Relaxed point defects in Al2GeMgP4 (I-4)

Each is one defect in a periodic cell, named by the atoms that it adds and removes. Nearby atoms may have rearranged, and its site needn't be the most stable one. Unless it was free, the lattice is the bulk crystal's, which may come from another functional.

One interstitial P atom (Al12Ge6Mg6P25, charge +2, atomic moments summing to 0.5 μB), loosely relaxed in r2SCAN:
49
Lattice="2.7644 -8.2931 -5.5619 2.7644 8.2931 -5.5619 8.2931 -2.7644 5.5619" pbc="T T T"
Al 5.492 -2.655 -8.441
Al 5.486 2.705 -8.253
Mg 8.398 -0.118 -8.214
P 4.161 -3.959 -6.991
P 6.76 -1.385 -6.884
P 4.144 1.411 -6.86
Ge 5.806 -4.722 -5.637
Al 8.457 -2.529 -5.613
Ge 5.495 5.423 -5.563
Ge 5.485 0.048 -5.517
Al 8.275 2.734 -5.482
P 5.74 -6.798 -4.766
P 12.313 -4.245 -4.254
P 3.736 -7.217 -4.17
P 4.089 -1.274 -4.182
P 9.711 -1.159 -4.21
P 4.035 4.2 -4.191
P 7.199 -3.818 -4.123
P 6.857 1.337 -4.13
Al 8.244 -5.508 -2.778
Mg 10.997 -2.738 -2.781
Al 2.62 -0.072 -2.815
Al 8.253 0.013 -2.774
Mg 11.053 2.622 -2.82
Al 8.272 5.454 -2.809
Mg 5.446 -2.705 -2.696
Mg 5.387 2.765 -2.67
P 9.549 -9.73 -1.406
P 1.419 -1.476 -1.369
P 6.988 -6.843 -1.292
P 4.087 -4.265 -1.331
P 9.572 -4.177 -1.339
P 7.01 -1.376 -1.325
P 9.528 1.338 -1.325
P 6.927 4.193 -1.346
P 3.888 1.149 -1.178
Al 10.842 5.297 -0.174
Ge 8.367 -8.247 -0.014
Al 11.048 -5.425 0.01
Ge 8.271 -2.803 0.019
Al 5.568 -0.123 0.038
Al 10.975 0.002 0.016
Ge 8.183 2.723 -0.008
P 9.853 -7.022 1.305
P 4.15 -1.56 1.321
P 6.896 -4.127 1.376
P 9.654 -1.463 1.352
P 6.778 1.443 1.357
Mg 8.256 -0.012 2.777

One interstitial P atom (Al12Ge6Mg6P25, charge -2, atomic moments summing to 0.4 μB), loosely relaxed in r2SCAN:
49
Lattice="2.7644 -8.2931 -5.5619 2.7644 8.2931 -5.5619 8.2931 -2.7644 5.5619" pbc="T T T"
P 4.835 -0.824 -9.415
Al 5.624 -2.688 -8.273
Mg 8.26 -0.063 -8.33
Al 5.481 2.7 -8.346
P 4.334 -4.09 -6.846
P 6.983 -1.495 -6.759
P 4.186 1.479 -6.797
Al 2.809 -2.772 -5.555
Ge 5.563 -0.028 -5.578
Ge 5.435 5.442 -5.58
Ge 5.634 -5.495 -5.501
Al 8.394 -2.794 -5.481
Al 8.258 2.708 -5.542
P 4.195 -6.79 -4.218
P 9.74 -1.364 -4.179
P 4.127 -1.315 -4.19
P 6.952 1.263 -4.163
P 3.997 4.212 -4.216
P 7.044 -4.22 -4.146
P 11.568 -5.119 -3.778
Al 8.342 -5.597 -2.773
Mg 5.507 -2.828 -2.786
Al 8.314 -0.093 -2.8
Al 2.741 -0.015 -2.822
Mg 11.004 2.682 -2.788
Mg 5.469 2.763 -2.828
Al 8.233 5.517 -2.781
Mg 11.107 -2.766 -2.676
P 9.62 -9.662 -1.445
P 1.442 -1.391 -1.421
P 6.971 -1.424 -1.358
P 9.595 1.216 -1.367
P 4.04 1.313 -1.373
P 6.881 4.208 -1.388
P 6.975 -6.899 -1.328
P 4.036 -4.246 -1.346
P 9.597 -4.205 -1.302
Al 0.153 0.154 -0.157
Ge 7.962 2.46 -0.186
Al 5.376 -0.175 -0.089
Ge 8.313 -8.324 -0.011
Ge 8.244 -2.83 0.045
Al 10.995 -0.022 0.027
P 9.729 -7.001 1.327
P 4.075 -1.548 1.305
P 6.598 1.197 1.296
P 6.801 -4.119 1.382
P 9.646 -1.471 1.373
Mg 8.347 0.189 2.722

One interstitial Mg atom (Al12Ge6Mg7P24, charge +2), loosely relaxed in r2SCAN:
49
Lattice="2.7644 -8.2931 -5.5619 2.7644 8.2931 -5.5619 8.2931 -2.7644 5.5619" pbc="T T T"
Al 5.538 -2.764 -8.343
Mg 8.279 -0.006 -8.332
P 4.267 -4.076 -6.867
P 6.83 -1.428 -6.901
P 4.263 1.401 -6.93
Al 8.288 -2.754 -5.569
Ge 5.531 -0.018 -5.571
Ge 11.058 -0.004 -5.556
Al 2.916 2.764 -5.581
Al 8.282 2.75 -5.584
Al 2.781 -8.276 -5.546
Ge 5.534 -5.521 -5.534
Al 2.776 -2.774 -5.544
P 4.126 -6.831 -4.21
P 6.98 -4.229 -4.217
P 12.5 -4.192 -4.193
P 4.084 -1.28 -4.218
P 9.653 -1.326 -4.226
P 6.925 1.317 -4.242
P 4.132 4.24 -4.209
Mg 5.472 -2.808 -2.857
Al 8.288 0 -2.896
Al 2.782 -5.527 -2.795
Mg 11.057 -2.753 -2.774
Mg 5.541 2.767 -2.794
Al 8.248 -5.532 -2.737
Al 2.78 -0.02 -2.733
P 9.625 -4.222 -1.363
P 6.952 -1.382 -1.387
P 4.047 1.389 -1.366
P 9.631 1.377 -1.386
P 6.972 4.215 -1.371
P 9.575 -9.744 -1.316
P 6.981 -6.896 -1.335
P 4.071 -4.184 -1.347
P 1.451 -1.341 -1.33
Ge 8.285 -2.903 -0.015
Ge 2.772 -2.767 -0.015
Al 5.382 0.002 -0.022
Ge 8.307 2.905 -0.01
Mg 8.291 -0.001 0.082
P 9.727 -7.003 1.334
P 4.161 -1.462 1.35
P 9.723 -1.479 1.343
P 6.859 1.48 1.341
P 6.845 -4.1 1.355
Mg 8.363 -5.5 2.724
Al 5.527 -2.747 2.765
Mg 8.299 0.009 2.978

One interstitial Mg atom (Al12Ge6Mg7P24, charge +1, atomic moments summing to 0.5 μB), loosely relaxed in r2SCAN:
49
Lattice="2.7644 -8.2931 -5.5619 2.7644 8.2931 -5.5619 8.2931 -2.7644 5.5619" pbc="T T T"
Al 5.533 -2.755 -8.333
Mg 8.281 -0.012 -8.337
P 6.832 -1.425 -6.891
P 4.239 1.403 -6.928
P 4.269 -4.068 -6.847
Al 2.782 -8.275 -5.557
Ge 5.513 -0.016 -5.569
Ge 5.538 -5.514 -5.535
Al 2.782 -2.792 -5.54
Al 8.285 -2.759 -5.549
Ge 11.045 -0.015 -5.549
Al 2.916 2.765 -5.537
P 6.911 1.354 -4.284
P 4.122 -6.833 -4.208
P 6.993 -4.241 -4.191
P 12.502 -4.186 -4.198
P 4.079 -1.29 -4.221
P 9.626 -1.314 -4.199
P 4.144 4.266 -4.204
Mg 5.483 -2.795 -2.858
Al 8.233 0.044 -2.901
Al 2.772 -5.537 -2.789
Mg 11.037 -2.774 -2.763
Mg 5.543 2.773 -2.788
Al 8.291 -5.563 -2.741
Al 2.8 -0.002 -2.733
P 6.844 -1.258 -1.452
P 9.68 -4.304 -1.367
P 4.067 -4.176 -1.366
P 4.05 1.408 -1.352
P 9.627 1.36 -1.368
P 6.973 4.219 -1.355
P 9.572 -9.741 -1.327
P 6.984 -6.901 -1.342
P 1.459 -1.334 -1.34
Ge 8.286 -2.924 -0.054
Al 5.388 0.03 -0.057
Al 5.519 -5.529 -0.038
Ge 2.785 -2.75 -0.015
Ge 8.312 2.883 -0.008
Mg 8.288 -0.085 0.071
P 9.721 -7.016 1.34
P 4.18 -1.445 1.342
P 6.879 1.452 1.328
P 6.829 -4.144 1.372
P 9.783 -1.442 1.388
Mg 8.351 -5.514 2.734
Al 5.53 -2.768 2.751
Mg 8.332 0.007 2.976

One interstitial Al atom (Al13Ge6Mg6P24, charge +3), loosely relaxed in r2SCAN:
49
Lattice="2.7644 -8.2931 -5.5619 2.7644 8.2931 -5.5619 8.2931 -2.7644 5.5619" pbc="T T T"
Al 5.54 -2.759 -8.336
Mg 8.27 -0.013 -8.329
P 4.274 -4.074 -6.86
P 6.823 -1.427 -6.889
P 4.281 1.412 -6.937
Al 8.288 -2.748 -5.568
Ge 5.528 -0.01 -5.569
Ge 11.064 -0.007 -5.554
Al 8.278 2.744 -5.594
Al 2.948 2.763 -5.583
Al 2.782 -8.263 -5.544
Ge 5.535 -5.519 -5.523
Al 2.78 -2.787 -5.529
P 4.132 -6.83 -4.209
P 7.007 -4.241 -4.207
P 12.505 -4.179 -4.184
P 4.062 -1.253 -4.214
P 9.663 -1.335 -4.225
P 6.922 1.319 -4.24
P 4.13 4.25 -4.211
Mg 5.482 -2.784 -2.869
Al 8.29 -0.007 -2.925
Al 2.803 -5.515 -2.797
Mg 11.065 -2.742 -2.763
Mg 5.536 2.771 -2.802
Al 8.248 -5.56 -2.72
Al 2.756 -0.015 -2.711
P 9.65 -4.25 -1.378
P 4.089 -4.163 -1.352
P 4.034 1.401 -1.376
P 6.962 4.235 -1.391
P 9.576 -9.741 -1.323
P 6.981 -6.913 -1.331
P 7.009 -1.356 -1.32
P 1.423 -1.35 -1.332
P 9.568 1.332 -1.316
Ge 8.287 -2.98 -0.017
Ge 2.772 -2.761 -0.024
Al 5.348 0.003 -0.036
Ge 8.304 2.97 -0.017
Al 8.285 -0.006 0.087
P 9.725 -7.01 1.342
P 4.157 -1.457 1.345
P 9.68 -1.466 1.266
P 6.895 1.463 1.26
P 6.835 -4.127 1.371
Mg 8.35 -5.537 2.739
Al 5.53 -2.734 2.755
Mg 8.301 0.017 2.99

One interstitial Al atom (Al13Ge6Mg6P24, charge +2, atomic moments summing to 0.5 μB), relaxed in r2SCAN:
49
Lattice="2.7644 -8.2931 -5.5619 2.7644 8.2931 -5.5619 8.2931 -2.7644 5.5619" pbc="T T T"
Al 5.536 -2.749 -8.331
Mg 8.279 -0.026 -8.342
P 6.825 -1.422 -6.884
P 4.248 1.411 -6.925
P 4.273 -4.066 -6.847
Al 2.784 -8.263 -5.557
Ge 5.508 -0.016 -5.567
Ge 11.059 -0.019 -5.555
Ge 5.538 -5.511 -5.526
Al 2.787 -2.802 -5.514
Al 8.281 -2.745 -5.548
Al 2.942 2.78 -5.544
P 6.902 1.342 -4.275
P 4.132 -6.836 -4.21
P 7.015 -4.249 -4.189
P 12.506 -4.165 -4.186
P 4.078 -1.28 -4.196
P 9.641 -1.315 -4.204
P 4.147 4.279 -4.206
Al 8.246 0.035 -2.921
Al 2.788 -5.538 -2.79
Mg 5.515 -2.786 -2.836
Mg 5.541 2.781 -2.798
Al 8.281 -5.583 -2.724
Mg 11.037 -2.76 -2.749
Al 2.752 -0.002 -2.745
P 9.685 -4.316 -1.368
P 4.078 -4.17 -1.368
P 6.966 -1.287 -1.353
P 4.02 1.419 -1.387
P 6.956 4.249 -1.375
P 9.578 -9.74 -1.342
P 6.981 -6.922 -1.34
P 1.438 -1.342 -1.342
P 9.571 1.337 -1.309
Al 5.365 0.034 -0.087
Al 5.506 -5.552 -0.045
Ge 8.281 -3.009 -0.02
Ge 2.79 -2.746 -0.024
Ge 8.304 2.963 -0.014
Al 8.287 -0.036 0.079
P 9.72 -7.026 1.35
P 4.189 -1.436 1.321
P 9.717 -1.421 1.289
P 6.9 1.455 1.255
P 6.81 -4.193 1.395
Al 5.532 -2.755 2.737
Mg 8.349 -5.55 2.754
Mg 8.329 0.021 2.977

One interstitial Ge atom (Al12Ge7Mg6P24, charge +4), relaxed in r2SCAN:
49
Lattice="2.7644 -8.2931 -5.5619 2.7644 8.2931 -5.5619 8.2931 -2.7644 5.5619" pbc="T T T"
Al 5.546 -2.746 -8.338
Mg 8.262 -0.019 -8.323
P 4.314 1.418 -6.96
P 4.288 -4.063 -6.858
P 6.82 -1.425 -6.876
Al 8.292 -2.739 -5.57
Ge 5.527 -0.001 -5.579
Ge 11.073 -0.02 -5.551
Al 8.27 2.731 -5.59
Al 3.008 2.76 -5.598
Al 2.781 -8.247 -5.537
Ge 5.536 -5.52 -5.524
Al 2.775 -2.804 -5.528
P 4.147 -6.829 -4.213
P 7.034 -4.261 -4.214
P 12.507 -4.158 -4.173
P 9.674 -1.346 -4.223
P 4.012 -1.209 -4.234
P 6.911 1.313 -4.237
P 4.134 4.258 -4.206
Al 8.295 -0.012 -2.954
Mg 5.453 -2.781 -2.929
Al 2.834 -5.506 -2.809
Mg 5.543 2.776 -2.806
Al 8.214 -5.571 -2.671
Mg 11.065 -2.736 -2.745
Al 2.745 -0.035 -2.651
P 9.664 -4.285 -1.392
P 4.113 -4.146 -1.356
P 4.022 1.42 -1.395
P 6.951 4.271 -1.416
P 9.58 -9.741 -1.34
P 6.967 -6.939 -1.309
P 1.405 -1.367 -1.302
P 7.046 -1.351 -1.263
P 9.523 1.312 -1.261
Al 5.29 0.007 -0.053
Ge 8.293 -3.062 -0.02
Ge 2.782 -2.769 -0.019
Ge 8.296 3.052 -0.027
Ge 8.276 -0.006 0.162
P 9.722 -1.517 1.191
P 6.845 1.522 1.183
P 9.728 -7.022 1.345
P 4.15 -1.453 1.346
P 6.827 -4.161 1.387
Mg 8.375 -5.545 2.735
Al 5.536 -2.724 2.736
Mg 8.303 0.039 3.014

One interstitial Ge atom (Al12Ge7Mg6P24, charge +2), loosely relaxed in r2SCAN:
49
Lattice="2.7644 -8.2931 -5.5619 2.7644 8.2931 -5.5619 8.2931 -2.7644 5.5619" pbc="T T T"
Al 5.608 -2.693 -8.296
P 4.313 1.346 -7.005
P 4.243 -4.118 -6.929
P 6.878 -1.381 -6.883
Al 2.921 2.679 -5.728
Ge 5.57 -5.571 -5.58
Ge 5.555 -0.005 -5.557
Al 2.777 8.258 -5.562
Al 8.264 -2.739 -5.529
Ge 11.004 -0.005 -5.521
P 4.111 -6.836 -4.26
P 4.097 4.251 -4.29
P 6.972 -4.264 -4.224
P 12.446 -4.25 -4.245
P 4.113 -1.309 -4.238
P 9.612 -1.307 -4.172
P 6.955 1.321 -4.227
Mg 5.461 2.729 -2.861
Mg 5.536 -8.254 -2.798
Al 2.797 -5.515 -2.838
Mg 5.533 -2.791 -2.812
Mg 11.038 -2.787 -2.796
Al 2.79 -0.008 -2.784
Al 8.241 -0.017 -2.779
Al 8.226 5.526 -2.849
Al 8.309 -5.537 -2.743
P 6.821 4.256 -1.452
P 4.072 -4.191 -1.371
P 6.968 -1.369 -1.35
P 1.45 -1.337 -1.381
P 4.096 1.323 -1.36
P 6.996 -6.877 -1.337
P 9.598 -4.172 -1.333
P 9.547 1.35 -1.341
P 9.44 -9.864 -1.227
Ge 8.146 2.918 -0.163
Ge 2.793 -2.736 -0.065
Al 5.528 -5.522 -0.021
Al 11.038 -5.519 -0.004
Ge 8.255 -2.778 -0.01
Al 5.533 -0.037 -0.024
P 9.706 -6.996 1.326
P 4.156 -1.423 1.319
P 9.741 -1.427 1.302
P 6.929 1.439 1.344
P 6.856 -4.077 1.358
Ge 9.544 1.219 1.39
Mg 8.294 -5.539 2.768
Mg 8.165 -0.241 3.054

One interstitial Ge atom (Al12Ge7Mg6P24, charge +3, atomic moments summing to 0.5 μB), relaxed in r2SCAN:
49
Lattice="2.7644 -8.2931 -5.5619 2.7644 8.2931 -5.5619 8.2931 -2.7644 5.5619" pbc="T T T"
Al 5.536 -2.748 -8.34
Mg 8.271 -0.017 -8.335
P 4.27 -4.067 -6.866
P 6.823 -1.425 -6.89
P 4.284 1.404 -6.944
Al 8.287 -2.738 -5.571
Ge 5.526 -0.014 -5.574
Ge 11.069 -0.014 -5.559
Al 8.272 2.73 -5.596
Al 2.975 2.76 -5.581
Al 2.787 -8.255 -5.544
Ge 5.533 -5.512 -5.534
Al 2.78 -2.797 -5.521
P 4.142 -6.826 -4.215
P 7.01 -4.237 -4.215
P 12.506 -4.155 -4.179
P 4.066 -1.259 -4.213
P 9.663 -1.334 -4.229
P 6.913 1.317 -4.248
P 4.133 4.256 -4.203
Mg 5.476 -2.801 -2.872
Al 8.288 0.001 -2.938
Al 2.807 -5.525 -2.799
Mg 11.048 -2.743 -2.751
Mg 5.546 2.776 -2.8
Al 8.228 -5.541 -2.699
Al 2.77 -0.043 -2.69
P 9.654 -4.27 -1.366
P 4.088 -4.171 -1.35
P 4.026 1.414 -1.391
P 6.956 4.262 -1.402
P 9.586 -9.739 -1.337
P 6.977 -6.923 -1.331
P 1.429 -1.358 -1.314
P 7.011 -1.352 -1.316
P 9.562 1.341 -1.302
Al 5.323 0.012 -0.055
Ge 8.288 -3.016 -0.005
Ge 2.779 -2.77 -0.014
Ge 8.294 3.013 -0.016
Ge 8.284 -0.006 0.139
P 6.836 1.518 1.235
P 9.724 -7.021 1.347
P 4.16 -1.454 1.337
P 9.733 -1.513 1.254
P 6.826 -4.159 1.378
Mg 8.367 -5.532 2.74
Al 5.536 -2.732 2.741
Mg 8.306 0.025 2.98

One interstitial Ge atom (Al12Ge7Mg6P24, charge +1, atomic moments summing to 0.5 μB), loosely relaxed in r2SCAN:
49
Lattice="2.7644 -8.2931 -5.5619 2.7644 8.2931 -5.5619 8.2931 -2.7644 5.5619" pbc="T T T"
Al 5.552 -2.744 -8.291
P 4.342 1.281 -7.009
P 6.853 -1.414 -6.88
P 4.243 -4.117 -6.847
Al 2.953 2.598 -5.771
Al 8.298 2.758 -5.558
Al 2.774 8.252 -5.554
Ge 5.565 -5.553 -5.531
Al 2.766 -2.767 -5.515
Al 8.224 -2.709 -5.505
Ge 5.57 -0.028 -5.54
Ge 11.028 -0.011 -5.519
P 12.429 -4.279 -4.284
P 4.053 4.242 -4.326
P 4.117 -6.86 -4.234
P 6.984 -4.259 -4.179
P 4.113 -1.297 -4.196
P 9.628 -1.317 -4.175
P 6.971 1.305 -4.194
Mg 5.446 2.764 -2.888
Mg 5.537 -8.288 -2.77
Al 2.8 -5.538 -2.817
Mg 5.522 -2.8 -2.786
Mg 11.042 -2.832 -2.805
Al 2.781 0.031 -2.779
Al 8.277 -0.04 -2.753
Mg 11.054 2.744 -2.752
Al 8.333 -5.559 -2.739
P 6.694 4.41 -1.519
P 1.461 -1.323 -1.38
P 4.09 1.367 -1.36
P 9.496 -9.818 -1.259
P 6.999 -6.887 -1.324
P 4.07 -4.209 -1.348
P 9.616 -4.205 -1.309
P 6.976 -1.386 -1.343
P 9.626 1.26 -1.313
Ge 8.058 2.976 -0.31
Ge 2.785 -2.736 -0.051
Al 5.542 -0.004 -0.051
Ge 8.264 -2.803 0.006
Ge 9.543 1.274 1.204
P 4.169 -1.385 1.283
P 9.726 -1.427 1.29
P 6.924 1.452 1.306
P 9.705 -7.003 1.363
P 6.844 -4.081 1.39
Al 5.453 -2.708 2.711
Mg 8.212 -0.142 3.006

P in place of one Mg atom (Al12Ge6Mg5P25, charge +3), loosely relaxed in r2SCAN:
48
Lattice="2.7644 -8.2931 -5.5619 2.7644 8.2931 -5.5619 8.2931 -2.7644 5.5619" pbc="T T T"
Al 5.479 -2.758 -8.26
P 4.168 -4.139 -6.931
P 6.796 -1.343 -6.901
P 4.219 1.444 -6.929
Ge 5.516 -5.452 -5.582
Al 8.192 -2.727 -5.576
Ge 5.415 0.01 -5.558
Ge 11.028 0.008 -5.549
Al 2.768 2.681 -5.526
P 4.14 -6.832 -4.271
P 12.5 -4.257 -4.258
P 6.949 -4.22 -4.24
P 4.1 -1.358 -4.231
P 9.57 -1.283 -4.245
P 6.84 1.432 -4.059
P 4.23 4.127 -4.056
Al 2.785 -0.029 -2.858
Mg 5.522 -8.256 -2.789
Al 2.789 -5.518 -2.822
Al 8.252 -5.527 -2.762
Mg 5.549 -2.763 -2.787
Mg 11.041 -2.767 -2.819
P 5.541 2.771 -2.766
Al 8.321 -0.003 -2.689
P 4.189 1.45 -1.497
P 6.883 4.095 -1.487
P 9.598 -4.191 -1.37
P 9.495 -9.8 -1.3
P 6.945 -6.868 -1.303
P 4.097 -4.2 -1.346
P 7.014 -1.37 -1.339
P 1.539 -1.326 -1.297
P 9.675 1.346 -1.304
Al 11.015 -5.55 -0.024
Al 5.56 -5.453 0.025
Ge 2.882 -2.761 0
Ge 8.322 -2.792 -0.01
Al 0.014 -0.004 -0.014
Al 5.629 0.006 -0.029
Ge 8.299 2.67 0.021
P 9.702 -6.997 1.341
P 4.199 -1.38 1.313
P 6.916 -4.07 1.368
P 9.691 -1.477 1.37
P 6.855 1.447 1.374
Al 5.524 -2.746 2.672
Mg 8.359 -5.504 2.802
Mg 8.22 -0.086 2.811

P in place of one Mg atom (Al12Ge6Mg5P25, charge +1), loosely relaxed in r2SCAN:
48
Lattice="2.7644 -8.2931 -5.5619 2.7644 8.2931 -5.5619 8.2931 -2.7644 5.5619" pbc="T T T"
Al 5.46 -2.716 -8.334
P 4.21 -4.118 -6.91
P 6.801 -1.394 -6.907
P 4.24 1.437 -6.883
Ge 5.536 -5.499 -5.556
Al 8.223 -2.793 -5.601
Ge 11.031 -0.011 -5.563
Ge 5.516 0.015 -5.529
Al 2.791 2.778 -5.538
P 12.433 -4.207 -4.273
P 9.614 -1.361 -4.263
P 4.099 -6.843 -4.243
P 6.943 -4.216 -4.204
P 4.12 -1.315 -4.201
P 4.095 4.317 -4.189
P 7.015 1.309 -4.137
Mg 5.515 -8.282 -2.787
Al 2.769 -5.527 -2.792
Al 8.284 -5.526 -2.766
Mg 11.06 -2.757 -2.778
Al 2.806 0.038 -2.818
P 5.524 2.718 -2.795
Al 8.247 5.499 -2.848
Mg 5.534 -2.762 -2.75
Al 8.347 -0.055 -2.75
P 9.517 -9.767 -1.351
P 1.499 -1.28 -1.359
P 9.639 1.333 -1.351
P 4.16 1.394 -1.351
P 6.889 4.062 -1.441
P 6.967 -6.871 -1.332
P 4.063 -4.189 -1.325
P 9.609 -4.19 -1.339
P 7.019 -1.357 -1.323
Al 5.55 -5.495 0.016
Al 11.053 -5.537 0.006
Ge 8.328 -2.77 0.015
Ge 2.775 -2.727 -0.017
Al 5.588 -0.011 0.016
Ge 8.272 2.689 -0.02
P 9.703 -7 1.341
P 4.176 -1.432 1.326
P 6.897 -4.069 1.358
P 9.73 -1.431 1.352
P 6.869 1.443 1.373
Mg 8.334 -5.508 2.791
Mg 8.265 -0.047 2.811
Al 8.275 -2.759 5.536

P in place of one Mg atom (Al12Ge6Mg5P25, charge +2, atomic moments summing to 0.5 μB), loosely relaxed in r2SCAN:
48
Lattice="2.7644 -8.2931 -5.5619 2.7644 8.2931 -5.5619 8.2931 -2.7644 5.5619" pbc="T T T"
Al 5.48 -2.746 -8.296
P 4.193 -4.129 -6.918
P 6.801 -1.369 -6.9
P 4.23 1.438 -6.91
Ge 5.527 -5.483 -5.569
Al 8.211 -2.761 -5.588
Ge 11.029 -0.002 -5.558
Ge 5.463 0.013 -5.54
Al 2.786 2.729 -5.534
P 4.118 -6.838 -4.254
P 12.47 -4.24 -4.263
P 9.589 -1.316 -4.252
P 6.945 -4.22 -4.223
P 4.106 -1.336 -4.216
P 6.924 1.378 -4.103
P 4.18 4.22 -4.127
Mg 5.519 -8.27 -2.787
Al 2.778 -5.521 -2.808
Al 8.266 -5.527 -2.765
Mg 5.542 -2.761 -2.773
Mg 11.05 -2.764 -2.803
Al 2.791 0.004 -2.837
P 5.528 2.746 -2.777
Al 8.327 -0.023 -2.719
P 6.894 4.083 -1.457
P 9.601 -4.19 -1.356
P 4.162 1.404 -1.408
P 9.514 -9.779 -1.325
P 6.955 -6.869 -1.316
P 4.08 -4.191 -1.34
P 7.012 -1.363 -1.331
P 1.514 -1.305 -1.331
P 9.657 1.342 -1.328
Al 5.552 -5.469 0.018
Al 11.034 -5.543 -0.012
Ge 8.326 -2.776 0.001
Ge 2.828 -2.742 -0.014
Al 5.604 -0.006 -0.002
Ge 8.285 2.679 0.001
P 9.702 -6.996 1.338
P 4.186 -1.411 1.323
P 6.905 -4.065 1.36
P 9.713 -1.451 1.358
P 6.861 1.444 1.375
Al 5.506 -2.769 2.699
Mg 8.343 -5.505 2.791
Mg 8.247 -0.063 2.809
Al 8.291 -2.766 5.544

P in place of one Al atom (Al11Ge6Mg6P25, charge +2), loosely relaxed in r2SCAN:
48
Lattice="2.7644 -8.2931 -5.5619 2.7644 8.2931 -5.5619 8.2931 -2.7644 5.5619" pbc="T T T"
Al 5.522 -2.777 -8.349
Mg 8.341 -0.036 -8.298
P 4.284 1.484 -7.015
P 4.227 -4.113 -6.883
P 6.843 -1.445 -6.916
Al 8.302 -2.78 -5.562
Ge 5.599 0.01 -5.588
Al 8.319 2.713 -5.577
Ge 5.457 5.53 -5.576
Ge 5.547 -5.468 -5.524
Al 13.75 -2.782 -5.532
Al 2.84 -2.738 -5.545
Ge 11.069 -0.09 -5.534
P 12.456 -4.257 -4.209
P 6.977 -4.216 -4.175
P 9.621 -1.33 -4.191
P 4.12 -1.223 -4.234
P 6.937 1.336 -4.226
P 4.096 4.201 -4.228
P 4.056 -6.782 -4.096
P 2.761 -5.525 -2.791
Al 8.331 -5.548 -2.769
Mg 11.042 -2.806 -2.799
Mg 5.534 -2.724 -2.844
Al 8.265 -0.004 -2.797
Al 2.747 0.056 -2.788
Mg 5.5 2.759 -2.752
Al 8.272 5.501 -2.794
Mg 11.027 2.802 -2.749
P 4.015 -4.235 -1.453
P 9.611 -9.732 -1.354
P 6.969 -1.35 -1.354
P 9.56 1.356 -1.376
P 7.057 -6.903 -1.304
P 9.615 -4.211 -1.297
P 1.439 -1.286 -1.33
P 4.026 1.35 -1.288
P 6.979 4.178 -1.342
Ge 8.291 -2.755 -0.018
Al 5.526 -0.005 0.001
Al 11.031 0.067 -0.046
Ge 8.265 2.748 -0.004
P 6.859 -4.072 1.304
P 4.171 -1.493 1.302
P 9.734 -1.434 1.286
P 9.782 -7.031 1.445
P 6.874 1.434 1.351
Mg 8.318 -0.006 2.767

P in place of one Al atom (Al11Ge6Mg6P25, charge +1, atomic moments summing to 0.5 μB), loosely relaxed in r2SCAN:
48
Lattice="2.7644 -8.2931 -5.5619 2.7644 8.2931 -5.5619 8.2931 -2.7644 5.5619" pbc="T T T"
P 5.473 2.768 -8.393
Al 5.53 -2.751 -8.338
Mg 8.296 -0.008 -8.326
P 4.239 -4.111 -6.906
P 6.835 -1.419 -6.889
P 4.27 1.438 -6.875
Ge 5.571 -5.491 -5.567
Al 8.314 -2.757 -5.56
Al 2.823 -2.736 -5.582
Al 8.273 2.701 -5.601
Ge 5.456 5.504 -5.583
Al 13.778 -2.741 -5.53
Ge 5.544 -0.019 -5.515
Ge 11.074 -0.037 -5.544
P 4.091 -6.732 -4.156
P 6.986 -4.218 -4.207
P 12.47 -4.217 -4.2
P 4.105 -1.321 -4.18
P 9.646 -1.309 -4.192
P 6.948 1.312 -4.208
P 4.092 4.207 -4.201
Al 8.326 -5.54 -2.788
Mg 5.54 -2.786 -2.808
Mg 11.075 -2.753 -2.762
Al 2.751 0.005 -2.782
Al 8.287 -0.001 -2.779
Mg 5.531 2.764 -2.765
Mg 11.025 2.796 -2.766
Al 8.27 5.519 -2.803
P 3.991 -4.254 -1.455
P 9.603 -9.716 -1.354
P 6.98 -1.359 -1.354
P 7.031 -6.889 -1.339
P 9.611 -4.188 -1.337
P 1.427 -1.301 -1.319
P 4.066 1.33 -1.342
P 9.592 1.343 -1.343
P 6.993 4.188 -1.338
Ge 8.286 -2.777 -0.016
Al 5.532 -0.008 -0.014
Al 11.04 0.016 0.006
Ge 8.292 2.763 0.003
P 6.83 -4.085 1.295
P 4.156 -1.48 1.298
P 9.711 -1.474 1.324
P 6.883 1.44 1.34
P 9.769 -6.946 1.364
Mg 8.314 -0.005 2.771

Mg in place of one P atom (Al12Ge6Mg7P23, charge +1), loosely relaxed in r2SCAN:
48
Lattice="2.7644 -8.2931 -5.5619 2.7644 8.2931 -5.5619 8.2931 -2.7644 5.5619" pbc="T T T"
Al 5.534 -2.783 -8.317
Al 5.341 2.678 -8.113
P 6.838 -1.312 -7.004
P 4.344 -4.149 -6.79
P 4.084 1.329 -6.775
Al 8.349 -2.654 -5.667
Al 2.873 -2.72 -5.521
Ge 5.532 -0.032 -5.523
Ge 5.52 5.525 -5.54
Ge 5.834 -5.625 -5.358
Mg 3.246 -5.905 -5.258
P 12.34 -4.371 -4.155
P 7.149 -4.077 -4.23
P 9.65 -1.278 -4.243
P 6.977 1.3 -4.247
P 4.094 4.223 -4.209
P 4.158 -1.316 -4.122
Mg 5.151 -7.957 -3.145
Al 8.347 -5.486 -2.788
Mg 5.586 -2.829 -2.768
Mg 11.002 -2.785 -2.794
Al 8.281 -0.013 -2.793
Mg 5.596 2.797 -2.838
Mg 11.057 2.781 -2.762
Al 2.812 0.045 -2.729
P 6.926 -6.865 -1.481
P 4.041 -4.224 -1.364
P 9.591 1.325 -1.353
P 4.224 1.352 -1.391
P 7.021 4.227 -1.376
P 9.653 -9.721 -1.304
P 9.645 -4.232 -1.277
P 7.033 -1.394 -1.327
P 1.466 -1.314 -1.304
Ge 8.217 -8.272 -0.058
Al 5.537 -5.553 -0.036
Ge 8.333 -2.789 0.028
Al 5.547 -0.055 -0.032
Ge 8.219 2.695 -0.035
Al 10.998 0.007 0.069
Al 10.875 5.252 0.065
P 9.772 -7.033 1.337
P 6.858 -4.07 1.331
P 6.835 1.412 1.342
P 9.708 -1.475 1.411
P 4.08 -1.361 1.357
Al 5.514 -2.718 2.733
Mg 8.346 0.072 2.761
